Relaxed surfaces of YTlSe2 (Fd-3m)

Miller indices refer to the conventional cell with roughly a = 12.0 Å. A slab's termination, or an adsorbate's site, needn't be the most stable one. Unless it was free, the lattice is the bulk crystal's, which may come from another functional.

A (100) slab (16 Se, 8 Tl and 8 Y atoms), relaxed in r2SCAN+rVV10:
32
Lattice="8.5411 0 0 0 8.5411 0 0 0 24.68" pbc="T T F"
Se 0.315 0 7.577
Se 3.956 0 7.577
Tl 6.406 2.046 7.554
Tl 6.406 6.495 7.554
Se 0.224 4.271 7.936
Se 4.047 4.271 7.936
Y 2.135 2.125 8.018
Y 2.135 6.416 8.018
Tl 4.287 0 10.694
Tl 8.525 0 10.694
Se 2.135 2.357 10.752
Y 4.302 4.271 10.807
Y 8.51 4.271 10.807
Se 2.135 6.184 10.752
Se 6.406 2.355 10.926
Se 6.406 6.186 10.926
Se 4.49 4.271 13.754
Se 8.321 4.271 13.754
Se 4.492 0 13.928
Se 8.319 0 13.928
Y 6.406 2.167 13.873
Y 6.406 6.374 13.873
Tl 2.135 2.151 13.986
Tl 2.135 6.39 13.986
Y 0.01 0 16.662
Y 4.26 0 16.662
Se 6.406 1.912 16.744
Se 6.406 6.629 16.744
Se 2.135 1.821 17.103
Tl 0.09 4.271 17.126
Tl 4.181 4.271 17.126
Se 2.135 6.721 17.103

A (100) slab (24 Se, 12 Tl and 12 Y atoms), relaxed in r2SCAN+rVV10 with the first 16 atoms held:
48
Lattice="8.5411 0 0 0 8.5411 0 0 0 30.7195" pbc="T T F"
Se 4.497 4.271 13.689
Se 8.314 4.271 13.689
Tl 2.135 2.135 13.85
Y 6.406 2.135 13.85
Tl 2.135 6.406 13.85
Y 6.406 6.406 13.85
Se 4.497 0 14.01
Se 8.314 0 14.01
Se 6.406 1.908 16.709
Se 6.406 6.633 16.709
Y 0 0 16.87
Y 4.271 0 16.87
Tl 0 4.271 16.87
Tl 4.271 4.271 16.87
Se 2.135 1.908 17.03
Se 2.135 6.633 17.03
Tl 6.406 2.047 7.515
Tl 6.406 6.494 7.515
Se 0.308 0 7.597
Se 3.962 0 7.597
Se 0.228 4.271 7.89
Se 4.043 4.271 7.89
Y 2.135 2.122 7.993
Y 2.135 6.419 7.993
Tl 4.273 0 10.734
Tl 8.539 0 10.734
Se 2.135 2.372 10.722
Se 2.135 6.169 10.722
Y 4.321 4.271 10.765
Y 8.49 4.271 10.765
Se 6.406 2.341 10.878
Se 6.406 6.2 10.878
Se 0.206 0 19.842
Se 4.064 0 19.842
Y 2.135 2.084 19.955
Tl 6.406 2.133 19.986
Se 0.237 4.271 19.998
Se 4.034 4.271 19.998
Tl 6.406 6.408 19.986
Y 2.135 6.457 19.955
Y 4.284 4.271 22.726
Y 8.528 4.271 22.726
Se 2.135 2.363 22.829
Se 2.135 6.178 22.829
Se 6.406 2.443 23.122
Se 6.406 6.098 23.122
Tl 4.358 0 23.205
Tl 8.453 0 23.205
